Relaxed structures: Au9Sn

Films of Au9Sn with (010) faces were cut to different thicknesses. Each has the bulk's composition, and bare surfaces. The in-plane lattice was held at the bulk's, and all atoms relaxed.

The (010) surface of Au9Sn (C2/m), 4.2 Å film, relaxed in r2SCAN:
20
Lattice="9.1704 0.0128 0 -0.2808 9.4123 0 0 0 15.0756" pbc="T T F"
Sn 4.585 0.006 6.418
Au -0.14 4.706 6.414
Au 1.61 0.876 6.493
Au 8.219 1.994 6.458
Au 0.671 7.431 6.458
Au 7.28 8.55 6.493
Au 5.458 3.033 6.638
Au 2.581 3.68 6.639
Au 6.309 5.745 6.639
Au 3.431 6.392 6.638
Au 6.449 1.039 8.436
Au 3.572 1.686 8.438
Au 5.318 7.739 8.438
Au 2.44 8.387 8.436
Au 0.811 2.725 8.618
Au 7.42 3.843 8.582
Au 1.469 5.582 8.582
Au 8.078 6.7 8.618
Au 0 0 8.662
Sn 4.445 4.713 8.658

The (010) surface of Au9Sn (C2/m), 4.2 Å film, relaxed in PBEsol:
20
Lattice="9.0796 0.0002 0 -0.2908 9.3208 0 0 0 15.0756" pbc="T T F"
Sn 4.54 0 6.401
Au 1.649 0.883 6.506
Au 8.125 1.928 6.507
Au -0.145 4.66 6.486
Au 0.664 7.393 6.507
Au 7.14 8.438 6.506
Au 5.389 2.963 6.61
Au 2.579 3.65 6.614
Au 6.21 5.671 6.614
Au 3.399 6.358 6.61
Au 6.356 1.01 8.461
Au 3.545 1.698 8.466
Au 5.244 7.623 8.466
Au 2.433 8.311 8.461
Au 0 0 8.59
Au 0.809 2.732 8.569
Au 7.285 3.777 8.57
Au 1.503 5.544 8.57
Au 7.979 6.589 8.569
Sn 4.394 4.661 8.674

The (010) surface of Au9Sn (C2/m), 6.2 Å film, relaxed in r2SCAN:
30
Lattice="9.1704 0.0128 0 -0.2808 9.4123 0 0 0 17.1512" pbc="T T F"
Sn 4.585 0.006 6.386
Au 1.726 0.945 6.548
Au 5.441 2.935 6.518
Au 2.62 3.713 6.527
Au 6.27 5.712 6.527
Au 3.449 6.49 6.518
Au 7.163 8.48 6.548
Au 8.178 1.905 6.572
Au -0.14 4.706 6.569
Au 0.711 7.52 6.572
Au 0 0 8.576
Au 6.332 0.973 8.576
Au 3.619 1.799 8.576
Au 0.845 2.817 8.576
Au 7.261 3.787 8.576
Sn 4.445 4.713 8.576
Au 1.629 5.638 8.576
Au 8.044 6.609 8.576
Au 5.271 7.626 8.576
Au 2.557 8.452 8.576
Au 1.726 0.945 10.603
Au 8.178 1.905 10.579
Au 5.441 2.935 10.633
Au 2.62 3.713 10.624
Au -0.14 4.706 10.582
Au 6.27 5.712 10.624
Au 3.449 6.49 10.633
Au 0.711 7.52 10.579
Au 7.163 8.48 10.603
Sn 4.585 0.006 10.765

The (010) surface of Au9Sn (C2/m), 6.2 Å film, relaxed in PBEsol:
30
Lattice="9.0796 0.0002 0 -0.2908 9.3208 0 0 0 17.1512" pbc="T T F"
Sn 4.54 0 6.379
Au 5.384 2.888 6.541
Au 2.586 3.664 6.548
Au 6.203 5.657 6.548
Au 3.405 6.433 6.541
Au 1.712 0.919 6.563
Au 8.096 1.88 6.583
Au -0.145 4.66 6.584
Au 0.692 7.441 6.583
Au 7.076 8.402 6.563
Au 0 0 8.576
Au 6.281 0.961 8.576
Au 3.575 1.777 8.576
Au 0.831 2.78 8.576
Au 7.184 3.747 8.576
Sn 4.394 4.661 8.576
Au 1.605 5.575 8.576
Au 7.958 6.542 8.576
Au 5.213 7.544 8.576
Au 2.508 8.36 8.576
Au 1.712 0.919 10.589
Au 8.096 1.88 10.568
Au 5.384 2.888 10.611
Au 2.586 3.664 10.604
Au -0.145 4.66 10.568
Au 6.203 5.657 10.604
Au 3.405 6.433 10.611
Au 0.692 7.441 10.568
Au 7.076 8.402 10.589
Sn 4.54 0 10.772

The (010) surface of Au9Sn (C2/m), 8.3 Å film, relaxed in r2SCAN:
40
Lattice="9.1704 0.0128 0 -0.2808 9.4123 0 0 0 19.2268" pbc="T T F"
Sn 4.585 0.006 6.206
Au 1.755 0.917 6.539
Au 5.451 2.889 6.511
Au 2.605 3.747 6.515
Au 6.285 5.678 6.515
Au 3.438 6.536 6.511
Au 7.135 8.508 6.539
Au 8.226 1.906 6.558
Au -0.14 4.706 6.581
Au 0.664 7.519 6.558
Au 3.638 1.785 8.537
Sn 4.445 4.713 8.534
Au 5.252 7.64 8.537
Au 0 0 8.597
Au 6.375 0.99 8.55
Au 0.87 2.813 8.596
Au 7.262 3.777 8.604
Au 1.627 5.648 8.604
Au 8.02 6.612 8.596
Au 2.514 8.435 8.55
Au 1.768 0.942 10.623
Au 8.16 1.906 10.631
Au -0.14 4.706 10.629
Au 0.73 7.519 10.631
Au 7.122 8.483 10.623
Sn 4.585 0.006 10.693
Au 5.392 2.934 10.69
Au 2.655 3.729 10.676
Au 6.235 5.696 10.676
Au 3.497 6.492 10.69
Au 0 0 12.645
Au 6.425 0.972 12.712
Au 3.579 1.83 12.716
Au 0.804 2.813 12.668
Au 7.275 3.802 12.688
Au 1.614 5.623 12.688
Au 8.085 6.612 12.668
Au 5.311 7.595 12.716
Au 2.464 8.453 12.712
Sn 4.445 4.713 13.021

The (010) surface of Au9Sn (C2/m), 8.3 Å film, relaxed in PBEsol:
40
Lattice="9.0796 0.0002 0 -0.2908 9.3208 0 0 0 19.2268" pbc="T T F"
Sn 4.54 0 6.233
Au 5.39 2.852 6.543
Au 2.572 3.689 6.544
Au 6.216 5.632 6.544
Au 3.399 6.469 6.543
Au 1.729 0.899 6.572
Au 8.128 1.879 6.584
Au -0.145 4.66 6.607
Au 0.661 7.442 6.584
Au 7.06 8.422 6.572
Sn 4.394 4.661 8.545
Au 0 0 8.608
Au 6.312 0.972 8.565
Au 3.587 1.775 8.554
Au 0.848 2.781 8.601
Au 7.184 3.735 8.606
Au 1.605 5.586 8.606
Au 7.941 6.54 8.601
Au 5.202 7.546 8.554
Au 2.477 8.349 8.565
Au 1.751 0.926 10.621
Au 8.086 1.88 10.626
Au -0.145 4.66 10.619
Au 0.703 7.441 10.626
Au 7.038 8.395 10.621
Sn 4.54 0 10.682
Au 5.348 2.886 10.673
Au 2.622 3.688 10.662
Au 6.166 5.633 10.662
Au 3.441 6.435 10.673
Au 0 0 12.62
Au 0.806 2.782 12.642
Au 7.983 6.539 12.642
Au 6.362 0.972 12.683
Au 3.544 1.808 12.684
Au 7.205 3.761 12.655
Au 1.584 5.56 12.655
Au 5.245 7.513 12.684
Au 2.427 8.349 12.683
Sn 4.394 4.661 12.994
